Relaxed structures from a DFT study of cyclo[C(CH2CH3)(SiCl)CHCHCHCH] adsorbed on Ni/Si-terminated NiSi(010) (axes b < a < c)

They can include metastable forms and reference structures, such as a clean host or a free molecule. Learned potentials proposed many of the starting structures, and made any amorphous part.

A slab (C7ClH9Ni40Si41), relaxed in rev-vdW-DF2 with the first 32 atoms held:
98
Lattice="11.2008 0 0 -5.6004 10.3126 0 0 0 25" pbc="T T F"
Ni 1.742 0.04 6
Ni 7.342 0.04 6
Si -0.473 0.931 6
Si 5.128 0.931 6
Ni 1.058 2.618 6
Ni 6.659 2.618 6
Si 3.273 3.509 6
Si 8.873 3.509 6
Ni 1.742 5.196 6
Ni 7.343 5.196 6
Si -0.473 6.087 6
Si 5.128 6.087 6
Ni 1.058 7.774 6
Ni 6.659 7.774 6
Si -2.328 8.666 6
Si 3.273 8.666 6
Si 2.328 1.647 7.682
Si 7.928 1.647 7.682
Ni -1.058 2.538 7.682
Ni 4.542 2.538 7.682
Si 0.473 4.225 7.682
Si 6.073 4.225 7.682
Ni -1.742 5.117 7.682
Ni 3.858 5.117 7.682
Si -3.273 6.803 7.682
Si 2.328 6.803 7.682
Ni -1.058 7.695 7.682
Ni 4.542 7.695 7.682
Si 0.473 9.382 7.682
Si 6.073 9.382 7.682
Ni -1.742 10.273 7.682
Ni 3.858 10.273 7.682
Si -0.415 0.956 9.286
Ni 1.079 2.648 9.328
Si 8.852 3.537 9.326
Si 3.23 8.637 9.317
Ni 1.772 0.048 9.368
Ni 7.304 0.044 9.371
Si 5.107 0.942 9.373
Ni 6.628 2.631 9.354
Si 3.313 3.506 9.385
Ni 1.765 5.195 9.36
Ni 7.338 5.217 9.377
Si -0.468 6.117 9.356
Si 5.14 6.072 9.361
Ni 1.047 7.789 9.373
Ni 6.676 7.785 9.39
Si -2.312 8.668 9.373
Ni 3.849 10.274 10.82
Ni -1.071 2.546 10.945
Si 2.321 1.649 11.021
Si 7.966 1.688 10.97
Si 0.462 4.215 11.014
Ni -1.722 5.138 11.005
Si 2.386 6.778 11.017
Ni 4.544 7.682 10.989
Si 6.01 9.427 10.997
Si 6.07 4.173 11.062
Ni 3.907 5.083 11.084
Si -3.236 6.837 11.089
Ni -1.09 7.728 11.097
Si 0.452 9.391 11.086
Ni -1.732 10.278 11.088
Ni 4.513 2.488 11.153
Ni 7.491 0.099 12.473
Ni 0.937 2.587 12.55
Ni 1.754 5.201 12.536
Ni 7.378 5.207 12.55
Ni 1.148 7.799 12.538
Ni 6.636 7.889 12.532
Ni 1.598 0.169 12.65
Si 10.574 0.849 12.622
Ni 6.743 2.621 12.585
Si -0.332 6.07 12.598
Si 5.272 6.1 12.647
Si 3.29 8.661 12.648
Si 8.87 3.473 12.665
Si 5.3 0.845 12.773
Si 3.161 3.461 12.756
Si -2.456 8.803 12.805
Si 2.398 1.696 14.246
C 4.765 0.117 14.493
H -0.633 8.213 14.455
C -1.422 8.986 14.454
H 5.733 0.069 15.036
H 6.113 2.562 15.001
H 4.758 3.718 15.062
C 3.785 0.925 15.381
C -2.314 8.939 15.646
Cl 1.06 2.538 15.675
C 5.344 3.006 15.664
H -2.759 8.012 16.012
C -2.549 10.165 16.143
C 4.466 1.944 16.316
H 5.883 3.587 16.427
H 3.69 2.433 16.929
H 2.387 0.088 16.976
H 5.08 1.348 17.017

A slab (C7ClH9Ni40Si41), relaxed in rev-vdW-DF2 with the first 32 atoms held:
98
Lattice="11.2008 0 0 -5.6004 10.3126 0 0 0 25" pbc="T T F"
Ni 1.742 0.04 6
Ni 7.342 0.04 6
Si -0.473 0.931 6
Si 5.128 0.931 6
Ni 1.058 2.618 6
Ni 6.659 2.618 6
Si 3.273 3.509 6
Si 8.873 3.509 6
Ni 1.742 5.196 6
Ni 7.343 5.196 6
Si -0.473 6.087 6
Si 5.128 6.087 6
Ni 1.058 7.774 6
Ni 6.659 7.774 6
Si -2.328 8.666 6
Si 3.273 8.666 6
Si 2.328 1.647 7.682
Si 7.928 1.647 7.682
Ni -1.058 2.538 7.682
Ni 4.542 2.538 7.682
Si 0.473 4.225 7.682
Si 6.073 4.225 7.682
Ni -1.742 5.117 7.682
Ni 3.858 5.117 7.682
Si -3.273 6.803 7.682
Si 2.328 6.803 7.682
Ni -1.058 7.695 7.682
Ni 4.542 7.695 7.682
Si 0.473 9.382 7.682
Si 6.073 9.382 7.682
Ni -1.742 10.273 7.682
Ni 3.858 10.273 7.682
Ni 1.775 0.059 9.346
Si -0.417 0.95 9.314
Ni 6.623 2.623 9.339
Si 8.834 3.531 9.314
Ni 1.042 7.779 9.343
Si 3.238 8.678 9.313
Ni 7.329 0.061 9.365
Si 5.118 0.912 9.353
Ni 1.085 2.637 9.392
Si 3.275 3.489 9.355
Ni 1.75 5.193 9.352
Ni 7.331 5.206 9.373
Si -0.492 6.102 9.363
Si 5.155 6.075 9.353
Ni 6.681 7.8 9.411
Si -2.326 8.672 9.356
Ni -1.108 2.57 10.946
Ni 4.557 7.733 10.923
Ni 3.896 10.309 10.908
Si 7.918 1.697 11.013
Ni 4.496 2.459 11.028
Si 0.418 4.26 11.001
Ni 3.873 5.072 11.023
Si 2.399 6.802 10.976
Si 0.477 9.348 11.018
Si 2.326 1.589 11.126
Si 6.052 4.128 11.065
Ni -1.755 5.109 11.054
Si -3.257 6.778 11.085
Ni -1.09 7.707 11.057
Si -5.118 9.492 11.066
Ni -1.717 10.253 11.077
Ni 7.506 0.029 12.442
Ni 0.972 2.709 12.505
Ni 1.719 5.276 12.511
Ni 1.137 7.788 12.514
Ni 6.599 7.838 12.476
Si 10.649 1.001 12.632
Ni 7.288 5.187 12.583
Si -0.381 6.105 12.647
Si 5.178 6.102 12.574
Si 3.293 8.596 12.636
Ni 6.576 2.563 12.738
Si 8.739 3.428 12.668
Si 3.122 3.538 12.685
Si -2.477 8.698 12.686
Ni 1.604 0.176 12.822
Si 5.36 0.639 12.764
Si 4.781 2.873 14.202
C 4.703 0.009 14.46
C -1.959 9.201 14.477
C -3.243 9.941 14.794
C 2.587 0.979 14.957
H 0.021 10.011 14.98
C 4.067 1.267 15.12
H -4.165 9.428 15.081
H -1.731 8.363 15.154
H 1.825 1.689 15.287
Cl 4.988 4.404 15.666
H 6.38 2.128 16.541
C 4.342 1.32 16.652
H 6.312 0.371 16.802
C 5.821 1.325 17.042
H 3.849 0.442 17.11
H 3.844 2.211 17.068
H 5.921 1.48 18.126

A slab (C7ClH9Ni40Si41), relaxed in rev-vdW-DF2 with the first 32 atoms held:
98
Lattice="11.2008 0 0 -5.6004 10.3126 0 0 0 25" pbc="T T F"
Ni 1.742 0.04 6
Ni 7.342 0.04 6
Si -0.473 0.931 6
Si 5.128 0.931 6
Ni 1.058 2.618 6
Ni 6.659 2.618 6
Si 3.273 3.509 6
Si 8.873 3.509 6
Ni 1.742 5.196 6
Ni 7.343 5.196 6
Si -0.473 6.087 6
Si 5.128 6.087 6
Ni 1.058 7.774 6
Ni 6.659 7.774 6
Si -2.328 8.666 6
Si 3.273 8.666 6
Si 2.328 1.647 7.682
Si 7.928 1.647 7.682
Ni -1.058 2.538 7.682
Ni 4.542 2.538 7.682
Si 0.473 4.225 7.682
Si 6.073 4.225 7.682
Ni -1.742 5.117 7.682
Ni 3.858 5.117 7.682
Si -3.273 6.803 7.682
Si 2.328 6.803 7.682
Ni -1.058 7.695 7.682
Ni 4.542 7.695 7.682
Si 0.473 9.382 7.682
Si 6.073 9.382 7.682
Ni -1.742 10.273 7.682
Ni 3.858 10.273 7.682
Ni 7.36 0.041 9.344
Si 5.164 0.947 9.311
Ni 1.027 2.64 9.346
Si 3.222 3.526 9.317
Ni 7.38 5.196 9.341
Si 5.17 6.109 9.314
Ni 1.722 0.06 9.41
Si -0.471 0.94 9.354
Ni 6.674 2.643 9.364
Si 8.886 3.488 9.355
Ni 1.721 5.212 9.393
Si -0.468 6.068 9.351
Ni 1.053 7.777 9.351
Ni 6.672 7.786 9.372
Si -2.352 8.652 9.355
Si 3.295 8.678 9.362
Ni 3.842 0.005 10.919
Ni 4.502 2.569 10.916
Ni 3.908 5.152 10.948
Si 7.927 1.619 11.016
Si 6.081 4.271 11.014
Ni -1.692 5.042 11.021
Si 2.377 6.837 11.002
Ni -1.072 7.644 11.026
Si 0.398 9.378 10.974
Si 2.314 1.758 11.067
Ni -1.08 2.518 11.082
Si 0.477 4.168 11.123
Si -3.25 6.707 11.067
Ni 4.554 7.684 11.056
Si 6.054 9.356 11.081
Ni 3.89 10.286 11.053
Ni 6.496 2.606 12.443
Ni 1.797 0.1 12.473
Ni 7.266 0.053 12.507
Ni 1.83 5.285 12.506
Ni 1.079 7.857 12.512
Si 5.11 0.857 12.634
Si 3.347 3.578 12.637
Ni 6.715 7.772 12.584
Si -2.37 8.685 12.579
Si 3.181 8.685 12.647
Si -0.329 0.962 12.688
Ni 7.425 5.139 12.738
Si 5.267 6.009 12.661
Si -0.319 6.111 12.683
Ni 1.188 2.757 12.823
Si 8.641 3.216 12.765
Si -1.977 5.451 14.204
C 10.355 1.464 14.478
C 9.294 2.586 14.463
C 0.439 2.203 14.796
H 8.375 2.277 14.983
C 0.211 3.553 14.962
H 1.361 1.689 15.082
C -1.269 3.844 15.125
H 10.127 0.627 15.157
H 0.973 4.263 15.291
Cl -2.176 6.985 15.667
H 7.623 4.719 16.543
C -1.546 3.896 16.656
H 7.677 2.96 16.795
C 8.175 3.909 17.042
H -1.06 3.014 17.114
H -1.044 4.783 17.075
H 8.072 4.059 18.126

A slab (C7ClH9Ni40Si41), relaxed in rev-vdW-DF2 with the first 32 atoms held:
98
Lattice="11.2008 0 0 -5.6004 10.3126 0 0 0 25" pbc="T T F"
Ni 1.742 0.04 6
Ni 7.342 0.04 6
Si -0.473 0.931 6
Si 5.128 0.931 6
Ni 1.058 2.618 6
Ni 6.659 2.618 6
Si 3.273 3.509 6
Si 8.873 3.509 6
Ni 1.742 5.196 6
Ni 7.343 5.196 6
Si -0.473 6.087 6
Si 5.128 6.087 6
Ni 1.058 7.774 6
Ni 6.659 7.774 6
Si -2.328 8.666 6
Si 3.273 8.666 6
Si 2.328 1.647 7.682
Si 7.928 1.647 7.682
Ni -1.058 2.538 7.682
Ni 4.542 2.538 7.682
Si 0.473 4.225 7.682
Si 6.073 4.225 7.682
Ni -1.742 5.117 7.682
Ni 3.858 5.117 7.682
Si -3.273 6.803 7.682
Si 2.328 6.803 7.682
Ni -1.058 7.695 7.682
Ni 4.542 7.695 7.682
Si 0.473 9.382 7.682
Si 6.073 9.382 7.682
Ni -1.742 10.273 7.682
Ni 3.858 10.273 7.682
Ni 7.377 0.061 9.347
Si 5.182 0.951 9.315
Ni 1.022 2.622 9.341
Si 3.234 3.529 9.315
Ni 6.641 7.778 9.34
Si -2.364 8.678 9.31
Ni 1.728 0.061 9.361
Si -0.485 0.912 9.357
Ni 6.685 2.636 9.396
Si 8.875 3.488 9.355
Ni 1.731 5.204 9.375
Ni 7.349 5.192 9.353
Si -0.443 6.074 9.35
Si 5.108 6.1 9.363
Ni 1.082 7.802 9.408
Si 3.276 8.677 9.356
Ni -1.044 7.733 10.917
Ni -1.704 10.305 10.906
Si 2.316 1.688 11.011
Ni -1.108 2.463 11.029
Ni 4.488 2.568 10.954
Si 6.016 4.259 11.003
Ni -1.729 5.077 11.019
Si -3.203 6.806 10.973
Ni 4.513 7.707 11.049
Si 6.081 9.35 11.016
Si 7.928 1.587 11.131
Si 0.449 4.128 11.068
Ni 3.843 5.107 11.054
Si 2.344 6.78 11.081
Si 0.482 9.491 11.063
Ni 3.892 10.256 11.093
Ni 1.911 0.022 12.446
Ni 6.571 2.706 12.503
Ni 7.315 5.283 12.509
Ni 0.997 7.838 12.472
Ni 6.738 7.79 12.515
Si 5.053 0.992 12.627
Ni 1.685 5.192 12.58
Si -0.428 6.106 12.574
Si 5.214 6.109 12.645
Si -2.301 8.588 12.64
Ni 0.965 2.542 12.728
Si 3.123 3.425 12.665
Si 8.715 3.553 12.677
Si 3.126 8.692 12.679
Ni 7.207 0.17 12.829
Si -0.23 0.608 12.801
Si -0.846 2.841 14.183
C 3.634 9.166 14.476
C 4.684 10.299 14.491
C 2.331 9.884 14.775
C 8.132 0.934 14.909
C 9.602 1.249 15.101
H 3.856 8.32 15.144
H 1.425 9.354 15.079
H 5.584 10.017 15.061
H 7.357 1.627 15.246
Cl -0.462 4.314 15.661
C 9.869 1.381 16.631
H -0.272 1.659 16.763
H 9.287 2.236 17.016
H 4.595 9.595 17.174
H 2.919 10.145 17.409
C 9.573 0.138 17.472
H 9.794 0.35 18.528

A slab (C7ClH9Ni40Si41), relaxed in rev-vdW-DF2 with the first 32 atoms held:
98
Lattice="11.2008 0 0 -5.6004 10.3126 0 0 0 25" pbc="T T F"
Ni 1.742 0.04 6
Ni 7.342 0.04 6
Si -0.473 0.931 6
Si 5.128 0.931 6
Ni 1.058 2.618 6
Ni 6.659 2.618 6
Si 3.273 3.509 6
Si 8.873 3.509 6
Ni 1.742 5.196 6
Ni 7.343 5.196 6
Si -0.473 6.087 6
Si 5.128 6.087 6
Ni 1.058 7.774 6
Ni 6.659 7.774 6
Si -2.328 8.666 6
Si 3.273 8.666 6
Si 2.328 1.647 7.682
Si 7.928 1.647 7.682
Ni -1.058 2.538 7.682
Ni 4.542 2.538 7.682
Si 0.473 4.225 7.682
Si 6.073 4.225 7.682
Ni -1.742 5.117 7.682
Ni 3.858 5.117 7.682
Si -3.273 6.803 7.682
Si 2.328 6.803 7.682
Ni -1.058 7.695 7.682
Ni 4.542 7.695 7.682
Si 0.473 9.382 7.682
Si 6.073 9.382 7.682
Ni -1.742 10.273 7.682
Ni 3.858 10.273 7.682
Si 5.14 0.95 9.339
Ni 1.049 2.622 9.344
Si 3.265 3.501 9.342
Si 8.831 3.51 9.318
Ni 1.761 5.2 9.332
Si -0.431 6.119 9.317
Ni 6.65 7.794 9.344
Ni 1.734 0.042 9.38
Ni 7.362 0.041 9.366
Si -0.47 0.905 9.366
Ni 6.648 2.632 9.355
Ni 7.314 5.222 9.389
Si 5.123 6.109 9.352
Ni 1.088 7.799 9.402
Si -2.332 8.679 9.353
Si 3.306 8.669 9.378
Ni -1.751 5.141 10.896
Ni 3.879 -0.001 11.005
Si 7.948 1.633 11.031
Si 2.316 1.664 11.029
Ni -1.082 2.545 10.971
Si 0.435 4.238 10.988
Si 6.035 4.205 11.045
Ni 3.864 5.088 11.02
Si 2.379 6.764 11.017
Si -3.264 6.886 11.046
Ni -1.032 7.721 11.035
Si 0.461 9.419 11.042
Ni 4.502 2.543 11.058
Ni 4.522 7.66 11.118
Si 6.078 9.309 11.091
Ni 3.886 10.255 11.092
Ni 7.397 5.233 12.446
Ni 1.743 0.107 12.551
Ni 7.321 0.079 12.575
Si -0.405 0.97 12.639
Ni 6.684 2.65 12.566
Ni 1.018 2.686 12.559
Si 8.835 3.506 12.629
Si -0.497 6.027 12.585
Ni 1.126 7.76 12.572
Si -2.353 8.718 12.647
Si 5.187 0.929 12.706
Si 3.128 3.503 12.664
Ni 1.67 5.223 12.662
Si 5.236 6.043 12.675
Ni 6.729 7.824 12.78
Si 3.297 8.748 12.806
Si 2.028 6.597 14.353
C 4.922 6.193 14.562
C 4.138 8.471 14.559
C 5.651 8.451 14.611
C 6.113 7.138 14.705
H -4.979 9.325 14.926
H 5.039 5.224 15.064
H 7.078 6.832 15.115
C 3.749 7.051 15.094
H 3.719 9.264 15.203
Cl 0.608 6.931 15.873
C 3.755 7.046 16.641
H 2.665 5.165 16.922
H 4.717 7.479 16.97
H 2.97 7.732 16.995
H 4.428 5.01 17.098
C 3.571 5.673 17.287
H 3.472 5.775 18.377
